Relaxed surfaces of CrNaV4O12 (P-1)

Miller indices refer to the conventional cell with roughly a = 5.0 Å, b = 7.1 Å, c = 6.8 Å, alpha = 90.0°, beta = 111.0°, gamma = 69.3°. A slab's termination, or an adsorbate's site, needn't be the most stable one. Unless it was free, the lattice is the bulk crystal's, which may come from another functional.

A (10-2) slab with O added as an adsorbate (Cr6Na6O73V24, net moment 2 μB), relaxed in r2SCAN+U with the first 36 atoms held:
109
Lattice="9.6996 0 0 4.8468 13.1064 0 0 0 23.6381" pbc="T T F"
O 5.433 0.146 6.355
O 3.051 1.268 6.363
O 4.215 3.595 6.39
O 3.005 6.7 6.355
O 10.326 7.823 6.362
O 11.487 10.15 6.391
O 11.232 4.305 6.553
O 8.805 10.858 6.554
O 6.578 4.759 7.031
V 10.746 6.029 6.971
O 13.85 11.312 7.032
V 8.319 12.583 6.971
O 7.953 0.818 7.099
V 2.24 2.637 7.092
O 5.526 7.371 7.099
V 9.514 9.19 7.092
O 9.026 5.763 7.163
O 6.599 12.317 7.164
Na 8.637 3.362 7.256
Na 6.217 9.918 7.257
O 0.746 1.813 7.355
O 8.019 8.366 7.356
Cr 7.301 6.552 7.482
Cr 4.875 13.105 7.483
V 6.379 0.528 7.649
V 5.216 3.928 7.62
V 3.952 7.08 7.65
V 12.489 10.481 7.621
O 5.78 2.216 8.136
O 3.352 8.769 8.138
O 4.266 5.37 8.305
O 11.54 11.924 8.306
O 11.282 6.283 8.458
O 8.855 12.838 8.458
O 2.857 2.863 8.636
O 10.131 9.417 8.637
O 6.997 6.387 9.318
O 14.307 12.969 9.361
O 8.142 3.044 9.463
O 5.643 9.6 9.471
O 5.596 4.008 9.642
O 12.85 10.605 9.693
O 6.508 0.589 9.79
O 4.069 7.166 9.778
V 5.929 2.308 10.252
V 4.666 5.462 10.291
V 3.485 8.845 10.262
V 11.855 11.98 10.308
O 1.918 0.988 10.415
O 9.088 7.506 10.436
O 8.033 10.145 10.405
O 10.503 3.616 10.467
Cr 2.609 2.854 10.588
Na 11.025 6.03 10.572
Cr 9.812 9.329 10.577
Na 8.599 12.603 10.565
O 4.369 1.993 10.796
O 11.605 8.54 10.766
O 10.477 11.19 10.769
V 0.546 0.186 10.857
V 8.89 3.309 10.886
O 3.302 4.657 10.862
V 7.69 6.695 10.861
V 6.437 9.854 10.877
O 8.341 5.011 11.409
O 5.913 11.578 11.385
O 9.246 1.57 11.495
O 6.774 8.137 11.481
O 6.805 2.614 11.62
O 5.654 5.81 11.558
O 4.324 9.16 11.644
O 12.648 12.315 11.809
O 9.555 9.286 12.523
O 2.397 2.806 12.558
O 11.004 6.037 12.719
O 8.413 12.468 12.691
O 0.848 0.24 12.855
O 8.053 6.769 12.87
O 8.998 3.388 13.075
O 6.552 9.913 13.075
V 9.588 1.675 13.529
V 8.351 5.066 13.503
V 6.002 11.624 13.511
V 7.093 8.191 13.563
Cr 12.361 12.167 13.672
Na 6.124 2.283 13.831
Na 3.748 8.762 13.85
O 11.659 10.352 13.795
O 10.642 12.949 14.025
O 8.249 0.853 14.148
V 2.809 2.973 14.149
O 4.363 3.899 14.101
O 6.805 4.797 14.134
V 10.164 9.541 14.06
O 4.433 11.364 14.08
O 5.744 7.305 14.165
V 8.915 12.7 14.189
V 11.288 6.159 14.271
O 3.402 6.367 14.316
O 3.594 1.316 14.618
Cr 5.018 5.568 14.604
O 0.966 2.021 14.722
O 9.394 5.514 14.727
O 10.847 7.882 14.669
O 1.977 4.349 14.821
O 8.104 8.513 14.773
O 9.33 10.876 14.784
O 6.975 12.027 14.786
O 5.137 5.502 16.136

A (10-2) slab with O2H added as an adsorbate (Cr6HNa6O74V24, net moment 1 μB), relaxed in r2SCAN+U with the first 36 atoms held:
111
Lattice="9.6996 0 0 4.8468 13.1064 0 0 0 23.6381" pbc="T T F"
O 5.433 0.146 6.355
O 3.051 1.268 6.363
O 4.215 3.595 6.39
O 3.005 6.7 6.355
O 10.326 7.823 6.362
O 11.487 10.15 6.391
O 11.232 4.305 6.553
O 8.805 10.858 6.554
O 6.578 4.759 7.031
V 10.746 6.029 6.971
O 13.85 11.312 7.032
V 8.319 12.583 6.971
O 7.953 0.818 7.099
V 2.24 2.637 7.092
O 5.526 7.371 7.099
V 9.514 9.19 7.092
O 9.026 5.763 7.163
O 6.599 12.317 7.164
Na 8.637 3.362 7.256
Na 6.217 9.918 7.257
O 0.746 1.813 7.355
O 8.019 8.366 7.356
Cr 7.301 6.552 7.482
Cr 4.875 13.105 7.483
V 6.379 0.528 7.649
V 5.216 3.928 7.62
V 3.952 7.08 7.65
V 12.489 10.481 7.621
O 5.78 2.216 8.136
O 3.352 8.769 8.138
O 4.266 5.37 8.305
O 11.54 11.924 8.306
O 11.282 6.283 8.458
O 8.855 12.838 8.458
O 2.857 2.863 8.636
O 10.131 9.417 8.637
O 7.007 6.403 9.342
O 14.28 12.948 9.345
O 8.069 3.004 9.467
O 5.65 9.57 9.452
O 5.597 4.048 9.693
O 12.865 10.602 9.682
O 6.503 0.588 9.796
O 4.075 7.143 9.801
V 5.949 2.308 10.269
V 4.609 5.431 10.324
V 3.519 8.854 10.258
V 11.88 11.987 10.299
O 1.921 0.946 10.358
O 10.476 3.584 10.365
O 9.19 7.505 10.374
O 8.052 10.133 10.377
Cr 2.571 2.798 10.567
Na 11.074 6.077 10.58
Cr 9.844 9.352 10.572
Na 8.634 12.627 10.57
V 0.541 0.164 10.831
O 4.37 2.011 10.781
O 3.224 4.639 10.783
V 7.806 6.718 10.832
O 11.645 8.566 10.786
O 10.504 11.201 10.778
V 8.889 3.296 10.858
V 6.458 9.842 10.852
O 8.331 5.01 11.328
O 5.919 11.558 11.342
O 9.261 1.548 11.448
O 6.812 8.1 11.446
O 6.804 2.59 11.648
O 4.384 9.165 11.627
O 5.399 5.751 11.796
O 12.704 12.313 11.78
O 2.26 2.709 12.498
O 9.557 9.287 12.508
O 10.722 5.833 12.68
O 8.428 12.398 12.683
O 0.904 0.229 12.834
O 8.145 6.793 12.844
O 9.095 3.387 13.006
O 6.65 9.928 13.016
V 9.663 1.68 13.514
V 8.512 5.075 13.491
V 7.228 8.238 13.519
V 6.063 11.63 13.489
Cr 12.416 12.168 13.641
O 4.396 3.742 13.727
Cr 5.115 5.56 13.736
O 11.706 10.345 13.74
O 3.351 6.396 13.821
Na 3.766 8.783 13.791
Na 6.235 2.24 13.867
V 2.903 2.948 14.032
O 6.928 4.768 13.998
V 10.224 9.523 14.034
O 4.487 11.343 14.037
O 10.687 12.943 13.972
O 8.297 0.848 14.094
V 11.368 6.115 14.131
O 5.845 7.409 14.179
V 8.966 12.671 14.167
O 3.621 1.278 14.571
O 10.903 7.857 14.567
O 2.115 4.35 14.748
O 0.96 2.012 14.753
O 9.412 5.46 14.819
O 8.198 8.555 14.763
O 9.409 10.87 14.787
O 7.014 11.997 14.787
H 5.903 7.031 15.637
O 5.017 5.43 15.816
O 5.631 6.416 16.431

A (10-2) slab with O2H added as an adsorbate (Cr6HNa6O74V24, net moment 1 μB), relaxed in r2SCAN+U with the first 36 atoms held:
111
Lattice="9.6996 0 0 4.8468 13.1064 0 0 0 23.6381" pbc="T T F"
O 5.433 0.146 6.355
O 3.051 1.268 6.363
O 4.215 3.595 6.39
O 3.005 6.7 6.355
O 10.326 7.823 6.362
O 11.487 10.15 6.391
O 11.232 4.305 6.553
O 8.805 10.858 6.554
O 6.578 4.759 7.031
V 10.746 6.029 6.971
O 13.85 11.312 7.032
V 8.319 12.583 6.971
O 7.953 0.818 7.099
V 2.24 2.637 7.092
O 5.526 7.371 7.099
V 9.514 9.19 7.092
O 9.026 5.763 7.163
O 6.599 12.317 7.164
Na 8.637 3.362 7.256
Na 6.217 9.918 7.257
O 0.746 1.813 7.355
O 8.019 8.366 7.356
Cr 7.301 6.552 7.482
Cr 4.875 13.105 7.483
V 6.379 0.528 7.649
V 5.216 3.928 7.62
V 3.952 7.08 7.65
V 12.489 10.481 7.621
O 5.78 2.216 8.136
O 3.352 8.769 8.138
O 4.266 5.37 8.305
O 11.54 11.924 8.306
O 11.282 6.283 8.458
O 8.855 12.838 8.458
O 2.857 2.863 8.636
O 10.131 9.417 8.637
O 7.006 6.408 9.341
O 14.277 12.95 9.344
O 8.067 2.993 9.46
O 5.641 9.566 9.459
O 5.602 4.055 9.702
O 12.867 10.605 9.684
O 6.501 0.586 9.795
O 4.077 7.14 9.816
V 5.947 2.307 10.265
V 4.613 5.43 10.342
V 3.53 8.859 10.263
V 11.877 11.986 10.3
O 1.92 0.947 10.355
O 10.472 3.58 10.362
O 9.208 7.501 10.361
O 8.054 10.136 10.362
Cr 2.567 2.8 10.562
Na 11.133 6.138 10.6
Cr 9.847 9.353 10.565
Na 8.623 12.619 10.562
V 0.54 0.167 10.829
O 4.369 2.014 10.779
O 3.221 4.637 10.777
V 7.824 6.717 10.823
O 11.65 8.573 10.785
O 10.499 11.2 10.772
V 8.885 3.296 10.851
V 6.465 9.843 10.852
O 8.319 5.003 11.307
O 5.919 11.562 11.337
O 6.824 8.101 11.434
O 9.257 1.547 11.45
O 6.806 2.583 11.641
O 4.382 9.169 11.636
O 5.37 5.736 11.837
O 12.687 12.307 11.79
O 2.255 2.707 12.493
O 9.56 9.287 12.5
O 10.668 5.786 12.677
O 8.434 12.407 12.676
O 0.889 0.224 12.832
O 8.15 6.788 12.823
O 9.074 3.383 13.004
O 6.652 9.937 12.995
V 9.644 1.674 13.51
V 8.511 5.08 13.481
V 7.202 8.224 13.499
V 6.044 11.62 13.48
Cr 12.397 12.15 13.649
O 4.381 3.757 13.717
Na 6.213 2.232 13.827
Cr 5.122 5.588 13.802
O 3.33 6.381 13.754
Na 3.748 8.765 13.797
O 11.674 10.334 13.778
V 2.899 2.946 14.023
O 6.907 4.779 13.966
V 10.182 9.501 14.041
O 4.471 11.327 14.033
O 10.674 12.938 13.989
O 8.284 0.84 14.099
V 11.357 6.091 14.11
O 5.814 7.409 14.059
V 8.953 12.662 14.166
O 3.611 1.292 14.571
O 10.889 7.827 14.556
O 0.947 2.018 14.745
O 8.195 8.544 14.742
O 2.111 4.36 14.76
O 9.385 5.446 14.827
O 9.372 10.873 14.778
O 6.996 12.002 14.775
O 4.941 5.436 15.688
O 6.028 5.865 16.372
H 5.759 5.721 17.298

A (10-2) slab with O2H added as an adsorbate (Cr6HNa6O74V24, net moment 1 μB), relaxed in r2SCAN+U with the first 36 atoms held:
111
Lattice="9.6996 0 0 4.8468 13.1064 0 0 0 23.6381" pbc="T T F"
O 5.433 0.146 6.355
O 3.051 1.268 6.363
O 4.215 3.595 6.39
O 3.005 6.7 6.355
O 10.326 7.823 6.362
O 11.487 10.15 6.391
O 11.232 4.305 6.553
O 8.805 10.858 6.554
O 6.578 4.759 7.031
V 10.746 6.029 6.971
O 13.85 11.312 7.032
V 8.319 12.583 6.971
O 7.953 0.818 7.099
V 2.24 2.637 7.092
O 5.526 7.371 7.099
V 9.514 9.19 7.092
O 9.026 5.763 7.163
O 6.599 12.317 7.164
Na 8.637 3.362 7.256
Na 6.217 9.918 7.257
O 0.746 1.813 7.355
O 8.019 8.366 7.356
Cr 7.301 6.552 7.482
Cr 4.875 13.105 7.483
V 6.379 0.528 7.649
V 5.216 3.928 7.62
V 3.952 7.08 7.65
V 12.489 10.481 7.621
O 5.78 2.216 8.136
O 3.352 8.769 8.138
O 4.266 5.37 8.305
O 11.54 11.924 8.306
O 11.282 6.283 8.458
O 8.855 12.838 8.458
O 2.857 2.863 8.636
O 10.131 9.417 8.637
O 7.006 6.404 9.343
O 14.279 12.948 9.344
O 8.075 3.005 9.457
O 5.639 9.565 9.462
O 5.597 4.05 9.691
O 12.863 10.604 9.686
O 6.507 0.589 9.793
O 4.074 7.142 9.806
V 5.945 2.305 10.262
V 4.61 5.431 10.327
V 3.524 8.857 10.263
V 11.872 11.986 10.302
O 1.919 0.95 10.359
O 10.478 3.581 10.372
O 9.199 7.501 10.366
O 8.051 10.13 10.367
Cr 2.572 2.799 10.568
Na 11.099 6.104 10.585
Cr 9.845 9.35 10.567
Na 8.579 12.567 10.554
V 0.538 0.17 10.83
O 4.371 2.011 10.78
O 3.224 4.639 10.781
V 7.816 6.716 10.83
O 11.645 8.568 10.784
O 10.493 11.2 10.77
V 8.886 3.296 10.853
V 6.46 9.84 10.857
O 8.329 5.007 11.321
O 5.923 11.563 11.337
O 9.252 1.547 11.447
O 6.82 8.099 11.443
O 6.808 2.594 11.635
O 4.377 9.163 11.637
O 5.389 5.743 11.809
O 12.679 12.306 11.792
O 2.276 2.711 12.504
O 9.558 9.287 12.502
O 10.728 5.815 12.681
O 8.45 12.432 12.679
O 0.882 0.224 12.83
O 8.149 6.784 12.833
O 9.079 3.383 13.005
O 6.646 9.939 12.999
V 9.64 1.675 13.512
V 8.497 5.076 13.487
V 7.201 8.226 13.51
V 6.034 11.619 13.481
Cr 5.118 5.589 13.739
Cr 12.391 12.155 13.654
Na 6.22 2.238 13.828
O 4.395 3.756 13.759
Na 3.756 8.775 13.812
O 11.664 10.341 13.785
O 3.344 6.394 13.852
V 2.902 2.943 14.042
O 6.916 4.767 14
V 10.174 9.505 14.044
O 4.462 11.327 14.039
O 10.676 12.948 14.011
O 8.278 0.844 14.101
V 11.351 6.1 14.14
O 5.826 7.418 14.087
V 8.955 12.667 14.176
O 3.604 1.297 14.597
O 10.878 7.84 14.572
O 0.94 2.01 14.749
O 2.106 4.347 14.774
O 9.404 5.452 14.817
O 8.2 8.556 14.751
O 9.361 10.884 14.78
O 6.986 12.006 14.772
O 4.881 5.404 15.832
O 5.898 5.905 16.523
H 5.64 5.747 17.452

A (10-2) slab with O2H added as an adsorbate (Cr6HNa6O74V24, net moment 1 μB), relaxed in r2SCAN+U with the first 36 atoms held:
111
Lattice="9.6996 0 0 4.8468 13.1064 0 0 0 23.6381" pbc="T T F"
O 5.433 0.146 6.355
O 3.051 1.268 6.363
O 4.215 3.595 6.39
O 3.005 6.7 6.355
O 10.326 7.823 6.362
O 11.487 10.15 6.391
O 11.232 4.305 6.553
O 8.805 10.858 6.554
O 6.578 4.759 7.031
V 10.746 6.029 6.971
O 13.85 11.312 7.032
V 8.319 12.583 6.971
O 7.953 0.818 7.099
V 2.24 2.637 7.092
O 5.526 7.371 7.099
V 9.514 9.19 7.092
O 9.026 5.763 7.163
O 6.599 12.317 7.164
Na 8.637 3.362 7.256
Na 6.217 9.918 7.257
O 0.746 1.813 7.355
O 8.019 8.366 7.356
Cr 7.301 6.552 7.482
Cr 4.875 13.105 7.483
V 6.379 0.528 7.649
V 5.216 3.928 7.62
V 3.952 7.08 7.65
V 12.489 10.481 7.621
O 5.78 2.216 8.136
O 3.352 8.769 8.138
O 4.266 5.37 8.305
O 11.54 11.924 8.306
O 11.282 6.283 8.458
O 8.855 12.838 8.458
O 2.857 2.863 8.636
O 10.131 9.417 8.637
O 7.004 6.41 9.343
O 14.278 12.95 9.345
O 8.064 2.987 9.462
O 5.639 9.563 9.466
O 5.604 4.055 9.701
O 12.869 10.607 9.686
O 6.5 0.586 9.796
O 4.078 7.142 9.813
V 5.948 2.307 10.268
V 4.615 5.431 10.339
V 3.533 8.86 10.265
V 11.877 11.986 10.302
O 1.922 0.947 10.353
O 10.472 3.579 10.355
O 9.209 7.5 10.362
O 8.054 10.134 10.364
Cr 2.567 2.8 10.558
Na 11.135 6.139 10.6
Cr 9.85 9.353 10.562
Na 8.632 12.629 10.563
V 0.543 0.166 10.828
O 4.367 2.015 10.776
V 8.886 3.294 10.849
O 3.223 4.637 10.775
V 7.826 6.716 10.824
O 11.65 8.574 10.781
O 10.497 11.2 10.768
V 6.467 9.842 10.857
O 8.319 5.002 11.302
O 5.918 11.562 11.338
O 9.257 1.544 11.448
O 6.824 8.099 11.44
O 6.8 2.58 11.647
O 4.379 9.167 11.642
O 5.366 5.738 11.837
O 12.679 12.304 11.796
O 2.25 2.706 12.488
O 9.568 9.29 12.497
O 10.676 5.777 12.676
O 8.444 12.41 12.675
O 0.888 0.224 12.83
O 8.147 6.78 12.823
O 9.073 3.38 12.993
O 6.649 9.937 12.995
V 9.643 1.674 13.505
V 8.503 5.073 13.478
V 7.192 8.217 13.5
V 6.039 11.618 13.479
O 4.387 3.759 13.674
O 3.335 6.387 13.743
Cr 12.393 12.15 13.657
Cr 5.104 5.555 13.793
Na 3.749 8.764 13.814
O 11.664 10.336 13.797
Na 6.222 2.252 13.859
V 2.899 2.941 14.013
O 6.899 4.765 13.959
V 10.171 9.498 14.043
O 4.467 11.328 14.035
O 10.673 12.942 14.004
O 8.286 0.841 14.1
V 11.363 6.091 14.107
O 5.816 7.406 14.067
V 8.952 12.659 14.168
O 10.889 7.819 14.549
O 3.609 1.307 14.568
O 0.95 2.027 14.735
O 8.203 8.543 14.734
O 2.139 4.36 14.769
O 9.385 5.433 14.82
O 9.357 10.878 14.773
O 6.992 12.011 14.77
O 4.912 5.486 15.666
O 5.326 4.321 16.238
H 5.129 4.48 17.178

A (10-2) slab with O2H added as an adsorbate (Cr6HNa6O74V24, net moment 1 μB), relaxed in r2SCAN+U with the first 36 atoms held:
111
Lattice="9.6996 0 0 4.8468 13.1064 0 0 0 23.6381" pbc="T T F"
O 5.433 0.146 6.355
O 3.051 1.268 6.363
O 4.215 3.595 6.39
O 3.005 6.7 6.355
O 10.326 7.823 6.362
O 11.487 10.15 6.391
O 11.232 4.305 6.553
O 8.805 10.858 6.554
O 6.578 4.759 7.031
V 10.746 6.029 6.971
O 13.85 11.312 7.032
V 8.319 12.583 6.971
O 7.953 0.818 7.099
V 2.24 2.637 7.092
O 5.526 7.371 7.099
V 9.514 9.19 7.092
O 9.026 5.763 7.163
O 6.599 12.317 7.164
Na 8.637 3.362 7.256
Na 6.217 9.918 7.257
O 0.746 1.813 7.355
O 8.019 8.366 7.356
Cr 7.301 6.552 7.482
Cr 4.875 13.105 7.483
V 6.379 0.528 7.649
V 5.216 3.928 7.62
V 3.952 7.08 7.65
V 12.489 10.481 7.621
O 5.78 2.216 8.136
O 3.352 8.769 8.138
O 4.266 5.37 8.305
O 11.54 11.924 8.306
O 11.282 6.283 8.458
O 8.855 12.838 8.458
O 2.857 2.863 8.636
O 10.131 9.417 8.637
O 7.003 6.407 9.34
O 14.279 12.948 9.345
O 8.069 2.999 9.465
O 5.644 9.572 9.452
O 5.598 4.049 9.694
O 12.864 10.603 9.682
O 6.502 0.587 9.794
O 4.072 7.143 9.806
V 5.947 2.307 10.269
V 4.611 5.43 10.33
V 3.521 8.857 10.258
V 11.877 11.988 10.3
O 1.919 0.948 10.355
O 10.475 3.586 10.365
O 9.192 7.504 10.372
O 8.05 10.133 10.37
Cr 2.569 2.8 10.564
Na 11.113 6.121 10.594
Cr 9.842 9.353 10.57
Na 8.62 12.616 10.564
V 0.54 0.167 10.83
O 4.367 2.012 10.779
O 3.224 4.639 10.784
V 7.807 6.718 10.828
O 11.646 8.569 10.787
O 10.5 11.201 10.775
V 8.888 3.3 10.855
V 6.457 9.841 10.85
O 8.32 5.01 11.317
O 5.921 11.56 11.343
O 9.261 1.549 11.449
O 6.807 8.101 11.441
O 6.801 2.585 11.647
O 4.383 9.169 11.628
O 5.395 5.743 11.805
O 12.697 12.314 11.783
O 2.258 2.708 12.497
O 9.552 9.289 12.503
O 10.661 5.807 12.673
O 8.445 12.408 12.679
O 0.903 0.23 12.833
O 8.136 6.8 12.838
O 9.092 3.386 13.002
O 6.648 9.928 13.009
V 9.661 1.682 13.51
V 8.521 5.081 13.485
V 7.212 8.234 13.514
V 6.055 11.628 13.484
Cr 12.411 12.169 13.644
O 4.389 3.737 13.731
O 3.325 6.387 13.743
O 11.699 10.347 13.736
Cr 5.101 5.552 13.758
Na 3.736 8.765 13.779
Na 6.239 2.246 13.865
V 2.892 2.945 14.031
O 6.93 4.774 13.969
V 10.218 9.521 14.029
O 4.483 11.344 14.037
O 10.686 12.945 13.993
O 8.297 0.85 14.094
V 11.354 6.105 14.107
O 5.821 7.41 14.166
V 8.963 12.672 14.169
O 3.611 1.28 14.571
O 10.9 7.849 14.552
O 0.963 2.02 14.747
O 2.112 4.363 14.743
O 9.402 5.461 14.827
O 8.178 8.55 14.761
O 9.402 10.863 14.782
O 7.014 11.996 14.776
H 5.847 7.03 15.638
O 4.985 5.411 15.721
O 5.56 6.388 16.4
